Relaxed point defects in ZnN6 (P21/c)

Each is one defect in a periodic cell, named by the atoms that it adds and removes. Nearby atoms may have rearranged, and its site needn't be the most stable one. Unless it was free, the lattice is the bulk crystal's, which may come from another functional.

Bi in place of one Zn atom (BiN96Zn15, atomic moments summing to 0.7 μB), relaxed in HSE06:
112
Lattice="-6.1083 0 6.7497 -7.6254 0 -6.8129 0 -16.0526 0" pbc="T T T"
Bi -7.96 -14.442 -6.22
N -7.334 -3.801 -5.844
N -7.048 -0.592 -5.79
N -7.263 -4.748 -5.219
N -5.724 -12.791 -4.718
N -6.793 -1.079 -4.721
N -9.099 -8.627 -4.633
N -5.692 -8.597 -4.622
N -7.204 -5.76 -4.554
N -5.842 -11.787 -4.182
Zn -8.905 -6.67 -4.084
Zn -5.472 -6.633 -4.132
N -9.169 -11.643 -3.9
N -9.989 -1.708 -3.65
N -6.54 -1.529 -3.702
N -7.98 -14.57 -3.353
N -4.181 -14.495 -2.994
Zn -9.152 -9.504 -2.799
Zn -5.702 -9.347 -2.744
N -5.091 -4.154 -2.46
N -7.491 -14.973 -2.401
N -8.612 -4.319 -2.363
N -3.986 -10.19 -2.268
N -5.501 -7.371 -2.251
N -10.838 -15.065 -2.244
N -8.981 -7.485 -2.242
N -10.895 -10.226 -2.141
N -7.391 -10.146 -2.127
N -3.789 -14.918 -2.014
N -11.915 -3.321 -1.968
N -4.989 -3.196 -1.859
N -8.49 -3.332 -1.814
N -10.883 -11.296 -1.573
N -7.311 -11.244 -1.619
N -3.991 -11.223 -1.625
N -6.987 -15.408 -1.403
N -11.812 -2.333 -1.272
N -10.388 -15.51 -1.221
N -8.512 -7.063 -1.217
N -11.949 -6.877 -1.23
N -5.036 -6.928 -1.233
N -1.598 -6.845 -1.236
N -8.403 -2.275 -1.227
N -4.929 -2.163 -1.222
N -7.226 -12.269 -1.137
N -1.545 -2.244 -1.107
N -3.355 -15.375 -0.981
N -10.859 -12.301 -1.04
N -3.999 -12.186 -1.027
Zn -6.698 -1.329 -0.918
Zn -10.131 -1.449 -0.698
Zn -3.237 -1.322 -0.616
N -4.602 -6.514 -0.263
N -11.517 -6.388 -0.295
N -1.199 -6.355 -0.288
N -8.072 -6.664 -0.243
N -12.725 -9.585 0.213
N -2.349 -9.541 0.206
N -9.233 -9.788 0.339
N -5.732 -9.657 0.31
Zn -6.936 -14.657 0.489
Zn -10.299 -14.715 0.642
N -6.52 -3.936 0.733
N -3.145 -3.873 0.909
N -9.96 -3.773 0.941
Zn -3.53 -14.677 0.962
N -8.612 -13.764 1.003
N -6.643 -0.587 0.961
N -12.277 -9.101 1.144
N -10.008 -0.62 1.128
N -5.305 -13.804 1.168
N -2.341 -13.073 1.243
N -8.807 -9.232 1.237
N -1.925 -9.092 1.165
N -5.337 -9.165 1.258
N -3.227 -0.607 1.281
N -6.466 -4.832 1.43
N -11.826 -13.855 1.469
N -3.058 -4.811 1.545
N -9.899 -4.742 1.533
N -8.549 -12.854 1.801
N -5.236 -12.804 1.845
N -6.223 -1.123 1.955
N -1.979 -12.345 2.116
N -8.347 -8.66 2.194
N -9.857 -5.773 2.166
N -6.427 -5.79 2.173
N -2.994 -5.814 2.223
N -9.561 -1.068 2.154
N -4.908 -8.652 2.263
N -2.786 -1.17 2.252
N -8.476 -11.999 2.546
N -5.106 -11.878 2.491
Zn -8.142 -6.691 2.575
Zn -4.724 -6.675 2.683
N -5.826 -1.629 2.897
N -9.143 -1.481 3.13
N -7.153 -14.831 3.397
N -3.642 -14.648 3.598
Zn -8.379 -9.319 4.113
Zn -4.968 -9.363 4.169
N -4.43 -4.237 4.189
N -7.897 -4.121 4.247
N -6.636 -15.206 4.338
N -6.689 -10.286 4.525
N -8.134 -7.357 4.511
N -4.787 -7.381 4.593
N -7.766 -3.218 4.922
N -6.746 -11.411 4.957
N -6.076 -15.583 5.341
N -6.82 -12.48 5.345
Zn -5.888 -1.456 6.005

Bi in place of one Zn atom (BiN96Zn15, charge -1), loosely relaxed in HSE06:
112
Lattice="-6.1083 0 6.7497 -7.6254 0 -6.8129 0 -16.0526 0" pbc="T T T"
Bi -7.254 -14.355 -6.143
N -6.966 -12.022 -5.763
N -7.323 -3.857 -5.804
N -7.381 -0.756 -5.615
N -7.226 -4.777 -5.146
N -6.195 -11.725 -4.923
N -8.996 -8.628 -4.602
N -5.625 -8.458 -4.62
N -6.967 -1.234 -4.601
N -7.143 -5.767 -4.448
N -5.426 -11.414 -4.106
Zn -8.849 -6.688 -3.972
N -9.366 -11.629 -3.942
Zn -5.407 -6.557 -3.887
N -10.014 -1.658 -3.789
N -6.585 -1.669 -3.611
N -7.567 -14.41 -3.461
N -4.426 -14.531 -3.166
Zn -9.105 -9.672 -2.88
Zn -5.601 -9.566 -2.912
N -7.286 -14.907 -2.469
N -10.721 -15.083 -2.347
N -8.669 -4.41 -2.27
N -5.066 -4.321 -2.276
N -3.979 -14.939 -2.202
N -8.93 -7.578 -2.182
N -7.336 -10.231 -2.133
N -5.443 -7.516 -2.144
N -10.828 -10.204 -2.003
N -3.896 -10.153 -2.05
N -11.928 -3.24 -2.041
N -8.549 -3.39 -1.782
N -4.987 -3.312 -1.757
N -10.787 -11.309 -1.507
N -7.277 -11.289 -1.544
N -3.931 -11.257 -1.547
N -6.994 -15.416 -1.426
N -10.222 -15.508 -1.337
N -11.84 -6.648 -1.281
N -8.449 -2.306 -1.254
N -3.5 -15.375 -1.182
N -1.493 -6.839 -1.232
N -11.835 -2.329 -1.244
N -1.556 -2.25 -1.198
N -4.948 -2.239 -1.197
N -3.984 -12.285 -1.067
N -8.48 -7.2 -1.137
N -4.951 -7.153 -1.112
N -10.698 -12.341 -1.04
N -7.21 -12.272 -0.976
Zn -6.726 -1.35 -1.015
Zn -10.142 -1.396 -0.757
Zn -3.241 -1.281 -0.782
N -11.428 -6.082 -0.381
N -1.124 -6.292 -0.302
N -8.052 -6.855 -0.134
N -4.481 -6.819 -0.125
N -12.719 -8.999 0.077
N -2.244 -9.515 0.226
Zn -7.111 -14.729 0.528
N -9.197 -9.961 0.466
N -5.769 -9.767 0.499
Zn -10.651 -14.679 0.579
N -6.539 -4.076 0.64
Zn -3.532 -14.605 0.725
N -3.091 -3.946 0.858
N -6.805 -0.665 0.897
N -8.833 -13.902 1.065
N -5.398 -13.93 1.105
N -12.231 -8.741 1.076
N -9.829 -3.793 1.068
N -10.212 -0.658 1.104
N -3.122 -0.53 1.103
N -2.369 -13.106 1.18
N -1.82 -9.073 1.185
N -8.774 -9.393 1.357
N -5.326 -9.26 1.417
N -6.455 -4.943 1.371
N -2.984 -4.857 1.529
N -9.802 -4.772 1.643
N -5.323 -12.924 1.781
N -8.693 -13.003 1.872
N -6.322 -1.185 1.871
N -2.099 -12.362 2.051
N -6.385 -5.871 2.149
N -9.727 -1.069 2.122
N -2.748 -1.103 2.094
N -2.912 -5.834 2.244
N -8.321 -8.802 2.307
N -9.787 -5.817 2.259
N -5.188 -11.994 2.419
N -4.849 -8.723 2.39
N -8.55 -12.171 2.633
Zn -8.087 -6.821 2.564
Zn -4.652 -6.728 2.62
N -5.872 -1.687 2.791
N -9.281 -1.441 3.106
N -7.151 -14.916 3.505
N -3.571 -14.65 3.522
N -4.424 -4.087 4.025
N -7.862 -4.092 4.105
Zn -8.256 -9.405 4.26
N -6.559 -15.281 4.409
Zn -4.881 -9.259 4.39
N -7.993 -7.416 4.537
N -6.549 -10.341 4.635
N -4.663 -7.246 4.588
N -7.754 -3.204 4.805
N -6.46 -11.508 4.935
N -6.351 -12.612 5.188
N -5.916 -15.644 5.362
Zn -5.923 -1.484 6.086

Bi in place of one Zn atom (BiN96Zn15, charge -2, atomic moments summing to 0.7 μB), relaxed in HSE06:
112
Lattice="-6.1083 0 6.7497 -7.6254 0 -6.8129 0 -16.0526 0" pbc="T T T"
N -7.272 -3.862 -5.836
N -7.673 -0.848 -5.52
N -7.194 -4.76 -5.145
N -5.541 -12.361 -4.791
N -9.15 -11.637 -4.776
N -5.6 -8.562 -4.585
N -8.972 -8.324 -4.57
N -7.238 -1.271 -4.51
N -7.146 -5.729 -4.417
N -5.643 -11.568 -3.954
N -8.533 -11.138 -3.924
Zn -5.447 -6.629 -3.914
Zn -8.907 -6.429 -3.822
N -10.263 -1.758 -3.713
N -6.817 -1.66 -3.502
N -4.469 -14.661 -3.297
N -8.182 -14.026 -3.126
Zn -5.465 -9.669 -2.891
Zn -8.856 -9.436 -2.815
N -4.219 -15.196 -2.32
N -10.965 -15.039 -2.257
N -7.667 -14.658 -2.328
N -5.325 -4.533 -2.341
N -10.648 -10.142 -2.167
N -5.267 -7.574 -2.172
N -8.812 -4.388 -2.213
N -3.736 -10.304 -2.126
N -8.9 -7.445 -2.096
N -10.561 -11.289 -1.772
N -7.147 -9.959 -1.829
N -5.249 -3.517 -1.828
N -3.71 -11.453 -1.725
N -8.737 -3.356 -1.731
N -7.119 -15.314 -1.472
N -3.702 -12.525 -1.356
N -10.422 -12.354 -1.406
N -3.981 -15.731 -1.274
N -7.138 -11.065 -1.332
N -5.201 -2.452 -1.274
Zn -6.871 -1.259 -1.32
N -10.497 -15.439 -1.216
N -11.868 -6.769 -1.203
N -1.495 -6.728 -1.236
N -12.034 -2.264 -1.201
N -8.65 -2.274 -1.212
N -1.723 -2.327 -1.178
N -4.88 -7.136 -1.128
N -8.428 -7.111 -1.046
N -7.099 -12.087 -0.834
Zn -3.512 -1.559 -0.736
Zn -10.336 -1.335 -0.741
N -11.462 -6.262 -0.267
N -1.116 -6.159 -0.323
N -4.506 -6.725 -0.127
N -7.981 -6.805 -0.042
N -12.597 -9.423 0.176
N -2.164 -9.124 0.2
Zn -3.424 -14.875 0.535
Zn -6.867 -14.761 0.472
N -9.227 -9.902 0.527
N -5.423 -9.849 0.461
Zn -10.402 -14.595 0.637
Bi -0.906 -14.214 0.674
N -6.692 -4.087 0.65
N -3.251 -3.988 0.725
N -6.796 -0.717 0.741
N -8.566 -13.884 1.027
N -5.151 -13.928 1.006
N -10 -3.836 1.009
N -11.639 -13.161 1.095
N -12.164 -8.995 1.141
N -3.579 -0.883 1.142
N -10.348 -0.567 1.125
N -2.105 -12.169 1.166
N -1.763 -8.726 1.193
N -8.767 -9.337 1.404
N -5.092 -9.248 1.366
N -6.531 -4.92 1.406
N -3.099 -4.808 1.497
N -9.903 -4.801 1.603
N -5.062 -12.961 1.732
N -6.457 -1.288 1.744
N -8.457 -12.956 1.797
N -3.094 -1.343 2.134
N -9.877 -1.083 2.107
N -9.833 -5.833 2.233
N -6.412 -5.819 2.213
N -8.278 -8.75 2.337
N -4.725 -8.63 2.338
N -2.987 -5.699 2.309
N -4.933 -12.063 2.416
N -8.341 -12.087 2.522
Zn -8.118 -6.767 2.599
Zn -4.693 -6.661 2.673
N -6.141 -1.828 2.7
N -9.441 -1.578 3.036
N -7.132 -14.953 3.376
N -3.764 -14.675 3.567
N -7.961 -4.128 4.07
N -4.594 -4.167 4.248
Zn -8.165 -9.349 4.343
Zn -4.741 -9.3 4.264
N -6.722 -15.324 4.377
N -6.436 -10.262 4.542
N -8.01 -7.335 4.559
N -4.678 -7.304 4.624
N -6.311 -11.439 4.833
N -7.878 -3.26 4.798
N -4.486 -3.247 4.908
N -6.149 -12.535 5.085
N -6.291 -15.65 5.45
Zn -6.137 -1.437 6.16

Bi in place of one Zn atom (BiN96Zn15, charge -3), loosely relaxed in HSE06:
112
Lattice="-6.1083 0 6.7497 -7.6254 0 -6.8129 0 -16.0526 0" pbc="T T T"
N -7.394 -3.664 -5.471
N -7.462 -0.5 -5.485
N -8.755 -11.551 -4.994
N -7.318 -4.701 -5.008
N -5.781 -8.794 -4.769
N -9.003 -8.565 -4.687
N -5.733 -12.688 -4.555
Zn -5.477 -6.803 -4.569
N -7.235 -5.8 -4.511
N -7.098 -0.892 -4.437
N -5.687 -11.761 -3.877
Zn -8.888 -6.688 -3.856
N -10.128 -2.132 -3.663
Zn -8.873 -10.174 -3.526
N -6.73 -1.245 -3.398
N -4.377 -14.636 -3.024
Zn -5.621 -9.434 -2.864
N -8.002 -13.795 -2.794
N -10.64 -10.563 -2.654
N -5.405 -7.409 -2.555
N -5.131 -4.003 -2.508
N -7.383 -10.19 -2.253
N -10.662 -15.393 -2.235
N -8.542 -4.319 -2.193
N -3.937 -10.131 -2.136
N -8.965 -7.395 -2.055
N -3.94 -15.034 -2.037
N -7.526 -14.483 -2.021
N -5.05 -3.096 -1.826
N -10.594 -11.313 -1.717
N -3.849 -11.251 -1.672
N -8.512 -3.306 -1.677
N -4.969 -6.879 -1.568
N -12.072 -3.326 -1.636
N -7.263 -11.04 -1.399
N -1.526 -6.688 -1.289
N -7.015 -15.188 -1.185
N -3.752 -12.291 -1.228
Zn -6.79 -1.121 -1.209
Bi -12.753 -13.635 -1.134
N -8.489 -6.972 -1.055
N -8.49 -2.225 -1.133
N -5.028 -2.117 -1.11
N -10.581 -15.605 -0.989
N -3.476 -15.39 -0.998
N -11.907 -6.974 -1.039
N -11.991 -2.279 -1.031
N -10.599 -12.032 -0.826
N -1.681 -2.206 -0.821
N -7.117 -11.81 -0.576
N -4.559 -6.386 -0.622
Zn -10.206 -1.426 -0.519
Zn -3.387 -1.189 -0.413
N -1.129 -6.18 -0.346
N -8.044 -6.603 -0.058
N -11.479 -6.573 -0.041
N -12.613 -9.988 0.095
N -5.932 -9.021 0.106
N -2.381 -9.042 0.06
N -9.29 -9.607 0.276
N -6.435 -4.099 0.686
Zn -6.965 -14.785 0.819
Zn -10.475 -14.79 0.878
N -10.009 -3.745 0.927
N -6.682 -0.724 0.929
N -8.701 -13.843 1.034
N -12.257 -9.407 1.007
N -3.234 -4.019 0.956
N -5.375 -8.824 1.079
N -1.885 -8.799 1.054
N -8.911 -9.119 1.235
N -5.266 -13.836 1.328
N -2.086 -13.626 1.361
N -5.088 -12.652 1.363
N -4.852 -11.533 1.408
N -10.241 -0.691 1.387
N -11.948 -13.646 1.5
N -6.356 -4.933 1.452
N -9.919 -4.698 1.545
N -1.637 -12.586 1.628
N -3.107 -4.921 1.635
N -3.327 -0.611 1.56
N -8.68 -12.835 1.712
N -6.304 -1.36 1.875
Zn -3.565 -14.741 2.128
N -4.788 -8.656 2.126
N -8.521 -8.601 2.249
N -9.864 -5.706 2.204
N -8.651 -11.882 2.33
N -6.334 -5.833 2.27
N -2.998 -5.89 2.357
N -2.902 -1.388 2.39
N -9.727 -1.156 2.367
Zn -8.14 -6.661 2.509
N -5.942 -1.963 2.777
Zn -4.701 -6.793 2.921
N -7.463 -15.187 3.236
Zn -4.928 -10.341 3.342
N -9.24 -1.612 3.292
N -3.755 -14.457 4.081
N -6.898 -15.488 4.184
N -5.687 -12.184 4.229
N -6.71 -10.3 4.248
Zn -8.298 -9.248 4.23
N -7.913 -4.014 4.43
N -8.066 -7.232 4.483
N -4.519 -4.303 4.599
N -6.733 -11.495 4.661
N -4.725 -7.41 4.775
N -6.282 -15.7 5.191
N -7.845 -3.144 5.158
Zn -6.044 -1.32 6.307

Rh in place of one Zn atom (N96RhZn15, charge +1), loosely relaxed in r2SCAN+rVV10:
112
Lattice="-6.1083 0 6.7497 -7.6254 0 -6.8129 0 -16.0526 0" pbc="T T T"
N -7.381 -3.838 -5.696
Rh -8.34 -15.226 -5.435
N -7.21 -0.857 -5.421
N -7.207 -4.817 -5.123
N -5.825 -12.401 -4.763
N -8.989 -8.629 -4.582
N -7.086 -5.848 -4.514
N -5.512 -8.622 -4.445
N -6.717 -1.294 -4.394
N -9.071 -11.752 -4.27
Zn -8.839 -6.69 -4.027
Zn -5.343 -6.664 -3.987
N -8.158 -15.033 -3.415
N -10.169 -1.702 -3.351
N -6.238 -1.724 -3.443
N -4.559 -15.037 -3.237
Zn -8.998 -9.424 -2.707
Zn -5.589 -9.298 -2.511
N -7.661 -15.288 -2.4
N -8.513 -4.286 -2.43
N -11.143 -14.961 -2.301
N -10.746 -10.259 -2.309
N -7.258 -10.31 -2.317
N -4.122 -15.253 -2.198
N -3.838 -10.257 -2.249
N -8.776 -7.47 -2.187
N -5.012 -4.182 -2.222
N -5.41 -7.36 -2.094
N -7.228 -11.435 -1.852
N -8.423 -3.334 -1.795
N -10.732 -11.296 -1.665
N -3.756 -11.344 -1.742
N -4.928 -3.23 -1.588
N -7.202 -12.504 -1.432
N -7.158 -15.558 -1.338
N -10.635 -15.489 -1.328
N -3.658 -12.402 -1.296
N -11.827 -6.856 -1.253
N -8.372 -6.956 -1.166
N -1.547 -6.849 -1.207
N -3.663 -15.472 -1.091
N -10.701 -12.271 -1.062
N -4.949 -6.871 -1.083
N -11.899 -2.501 -1.134
N -8.389 -2.311 -1.132
N -1.526 -2.215 -1.062
Zn -10.208 -1.414 -1.042
N -4.896 -2.197 -0.934
Zn -6.708 -1.436 -0.572
N -13.387 -14.647 -0.427
Zn -3.19 -1.302 -0.411
N -11.435 -6.367 -0.288
N -1.1 -6.372 -0.262
N -7.988 -6.458 -0.204
Zn -13.56 -2.12 -0.152
N -4.52 -6.392 -0.133
Zn -3.598 -13.952 0.151
N -5.638 -9.582 0.193
N -12.406 -9.482 0.248
N -9.055 -9.521 0.164
N -2.348 -9.478 0.259
Zn -6.993 -14.594 0.443
Zn -10.421 -14.82 0.51
N -8.77 -13.804 0.928
N -5.383 -13.521 0.922
N -10.018 -3.808 0.936
N -10.117 -0.683 0.938
N -3.007 -3.809 0.997
N -8.654 -9.074 1.144
N -6.533 -3.671 1.117
N -6.607 -0.405 1.122
N -2.009 -13.635 1.226
N -5.26 -9.098 1.169
N -1.871 -9.062 1.22
N -12.03 -9.07 1.253
N -2.776 -0.598 1.39
N -11.728 -13.378 1.494
N -8.84 -12.734 1.508
N -9.9 -4.754 1.57
N -2.922 -4.771 1.615
N -5.324 -12.605 1.731
N -6.439 -4.68 1.653
N -1.745 -12.657 1.902
N -9.58 -1.121 1.938
N -8.915 -11.747 2.089
N -8.221 -8.605 2.176
N -4.859 -8.599 2.194
N -9.8 -5.771 2.241
N -6.367 -5.753 2.229
N -6.159 -0.784 2.191
N -2.879 -5.802 2.266
N -2.69 -1.186 2.434
N -5.227 -11.759 2.5
Zn -8.078 -6.625 2.64
Zn -4.646 -6.609 2.666
N -9.091 -1.543 2.888
N -5.752 -1.14 3.202
N -7.288 -14.388 3.384
N -3.997 -14.465 3.597
N -7.376 -13.404 3.899
N -4.527 -4.118 3.969
Zn -8.226 -9.3 4.066
Zn -4.823 -9.332 4.095
N -7.918 -4.027 4.184
N -4.623 -7.366 4.544
N -8.141 -7.341 4.545
N -6.546 -10.159 4.605
N -4.403 -3.337 4.799
N -7.771 -3.159 4.916
N -6.504 -11.018 5.479
N -6.623 -15.334 6.035
N -6.444 -11.812 6.3

Rh in place of one Zn atom (N96RhZn15, charge +3), loosely relaxed in r2SCAN+rVV10:
112
Lattice="-6.1083 0 6.7497 -7.6254 0 -6.8129 0 -16.0526 0" pbc="T T T"
Rh -8.421 -15.244 -5.402
N -7.38 -3.723 -5.41
N -7.143 -0.798 -5.415
N -7.206 -4.782 -4.99
N -5.903 -12.386 -4.915
N -9 -8.666 -4.547
N -5.483 -8.613 -4.493
N -7.084 -5.866 -4.501
N -9.138 -11.797 -4.282
N -6.707 -1.206 -4.337
Zn -8.851 -6.738 -4.054
Zn -5.306 -6.675 -4.036
N -10.267 -1.733 -3.557
N -8.259 -14.756 -3.498
N -6.265 -1.604 -3.361
N -4.765 -14.937 -3.202
Zn -9 -9.387 -2.618
Zn -5.594 -9.27 -2.564
N -7.801 -15.173 -2.476
N -8.558 -4.206 -2.494
N -4.954 -4.123 -2.363
N -11.135 -15.172 -2.265
N -10.737 -10.279 -2.293
N -7.247 -10.299 -2.336
N -3.825 -10.216 -2.263
N -4.268 -15.196 -2.202
N -8.779 -7.428 -2.177
N -5.383 -7.343 -2.129
N -7.189 -11.415 -1.851
N -3.777 -11.32 -1.805
N -8.449 -3.289 -1.818
N -10.718 -11.361 -1.733
N -4.869 -3.238 -1.64
N -7.352 -15.421 -1.431
N -7.135 -12.476 -1.413
N -3.724 -12.407 -1.419
N -11.837 -6.81 -1.287
N -10.679 -15.667 -1.249
N -10.681 -12.388 -1.22
N -8.368 -6.889 -1.173
N -1.519 -6.805 -1.209
N -3.739 -15.433 -1.124
N -4.941 -6.862 -1.107
N -8.372 -2.28 -1.117
N -11.868 -2.554 -1.047
N -1.472 -2.269 -1.021
N -4.851 -2.268 -0.885
Zn -10.197 -1.568 -0.645
Zn -3.144 -1.251 -0.64
N -11.473 -6.278 -0.334
N -1.094 -6.3 -0.268
N -7.979 -6.368 -0.225
N -4.53 -6.391 -0.144
Zn -6.686 -2.029 -0.096
Zn -3.662 -13.814 0.027
Zn -13.538 -2.272 -0.044
N -9.014 -9.485 0.147
N -5.604 -9.67 0.207
N -12.397 -9.512 0.224
N -2.299 -9.563 0.284
Zn -10.337 -14.8 0.462
Zn -6.98 -14.653 0.535
N -8.733 -13.785 0.885
N -5.389 -13.565 0.951
N -2.983 -3.775 1.036
N -9.927 -3.696 1.038
N -8.621 -9.045 1.133
N -10.071 -0.625 1.139
N -6.636 -0.48 1.134
N -2.092 -13.655 1.18
N -5.247 -9.163 1.178
N -12.013 -9.073 1.214
N -1.852 -9.119 1.248
N -6.554 -3.61 1.224
N -11.755 -13.343 1.33
N -2.373 -0.466 1.261
N -8.816 -12.703 1.45
N -2.909 -4.756 1.627
N -9.845 -4.689 1.606
N -6.433 -4.658 1.685
N -5.305 -12.701 1.817
N -1.824 -12.68 1.875
N -8.902 -11.716 2.022
N -8.199 -8.591 2.177
N -4.867 -8.642 2.203
N -9.773 -5.741 2.211
N -6.342 -5.735 2.206
N -9.571 -1.015 2.176
N -2.873 -5.798 2.256
N -2.492 -1.111 2.306
N -6.203 -0.748 2.253
N -5.174 -11.908 2.633
Zn -4.608 -6.684 2.604
Zn -8.073 -6.64 2.64
N -9.118 -1.384 3.165
N -7.371 -14.358 3.305
N -5.808 -1.015 3.293
N -3.942 -14.718 3.587
N -7.483 -13.4 3.86
N -4.513 -4.013 3.92
Zn -8.188 -9.279 4.083
Zn -4.813 -9.334 4.128
N -7.849 -4.021 4.15
N -4.606 -7.359 4.518
N -8.092 -7.323 4.544
N -6.534 -10.194 4.612
N -4.371 -3.315 4.815
N -7.707 -3.188 4.919
N -6.485 -11.086 5.445
N -6.866 -15.515 5.847
N -5.988 -14.866 6.132
N -6.414 -11.921 6.227

Rh in place of one Zn atom (N96RhZn15, charge -1), relaxed in r2SCAN+rVV10:
112
Lattice="-6.1083 0 6.7497 -7.6254 0 -6.8129 0 -16.0526 0" pbc="T T T"
N -7.329 -3.959 -6.067
Rh -8.217 -15.072 -5.488
N -7.327 -0.863 -5.49
N -7.232 -4.81 -5.306
N -5.691 -12.51 -4.939
N -9.019 -8.525 -4.688
N -5.606 -8.529 -4.725
N -7.168 -5.734 -4.507
N -6.991 -1.496 -4.521
N -9.097 -11.501 -4.372
N -5.723 -11.515 -4.331
Zn -8.905 -6.588 -4.065
Zn -5.478 -6.632 -3.979
N -10.121 -1.731 -3.659
N -6.655 -2.109 -3.599
N -8.071 -15.013 -3.534
Zn -5.563 -9.716 -3.109
N -4.32 -14.392 -3.045
Zn -8.995 -9.46 -2.905
N -7.553 -15.24 -2.524
N -10.854 -15.011 -2.269
N -10.736 -10.196 -2.3
N -3.848 -10.236 -2.275
N -8.875 -7.478 -2.261
N -8.788 -4.322 -2.285
N -7.304 -10.245 -2.245
N -5.453 -7.598 -2.243
N -3.971 -14.909 -2.078
N -5.173 -4.418 -2.137
N -10.649 -11.278 -1.741
N -7.25 -11.345 -1.727
N -8.672 -3.332 -1.718
N -3.771 -11.244 -1.586
N -5.12 -3.381 -1.65
N -7.054 -15.533 -1.448
N -11.842 -6.754 -1.405
N -1.554 -6.854 -1.279
N -10.419 -15.44 -1.224
N -7.151 -12.375 -1.228
N -10.519 -12.288 -1.215
N -5.006 -7.197 -1.197
N -8.447 -7.042 -1.218
N -11.983 -2.16 -1.24
N -3.609 -15.447 -1.055
N -8.574 -2.275 -1.117
N -5.093 -2.278 -1.133
N -1.666 -2.21 -1.119
N -3.681 -12.172 -0.921
Zn -6.829 -1.401 -0.76
Zn -3.398 -1.351 -0.673
Zn -10.273 -1.348 -0.671
N -11.436 -6.231 -0.464
N -1.142 -6.381 -0.315
N -4.576 -6.821 -0.193
N -8.045 -6.618 -0.225
N -12.613 -9.276 -0.025
N -2.261 -9.423 0.122
N -9.162 -9.734 0.233
Zn -6.849 -14.572 0.324
N -5.742 -9.887 0.323
Zn -10.358 -14.593 0.624
N -3.209 -3.904 0.761
Zn -3.316 -14.772 0.891
N -8.553 -13.833 1.042
N -12.172 -8.903 0.968
N -6.638 -3.743 0.993
N -6.782 -0.479 1.026
N -5.157 -13.874 1.088
N -1.824 -13.441 1.141
N -1.84 -8.977 1.094
N -10.103 -3.706 1.075
N -11.862 -13.523 1.193
N -5.315 -9.313 1.221
N -8.753 -9.204 1.167
N -10.215 -0.511 1.162
N -3.501 -0.744 1.258
N -3.077 -4.806 1.456
N -6.517 -4.739 1.549
N -9.983 -4.703 1.629
N -8.481 -12.838 1.748
N -5.1 -12.897 1.82
N -1.656 -12.464 1.827
N -6.404 -0.855 2.113
N -8.316 -8.656 2.157
N -4.852 -8.718 2.174
N -9.887 -5.767 2.218
N -6.428 -5.796 2.152
N -2.987 -5.775 2.192
N -2.989 -1.266 2.222
N -9.782 -0.967 2.198
N -8.405 -11.912 2.421
Zn -4.71 -6.741 2.446
N -4.972 -12 2.524
Zn -8.159 -6.683 2.543
N -9.379 -1.405 3.182
N -6.053 -1.202 3.153
N -3.63 -14.602 3.546
N -7.119 -14.296 4.048
Zn -8.25 -9.35 4.07
Zn -4.823 -9.303 4.123
N -4.576 -3.975 4.069
N -7.924 -4.06 4.16
N -4.653 -7.31 4.424
N -6.537 -10.216 4.459
N -8.104 -7.361 4.463
N -4.455 -3.101 4.801
N -7.835 -3.167 4.875
N -6.832 -14.825 5.03
N -6.425 -11.158 5.236
N -6.486 -15.41 6.04
N -6.268 -12.027 5.964
Zn -6.07 -1.328 6.135
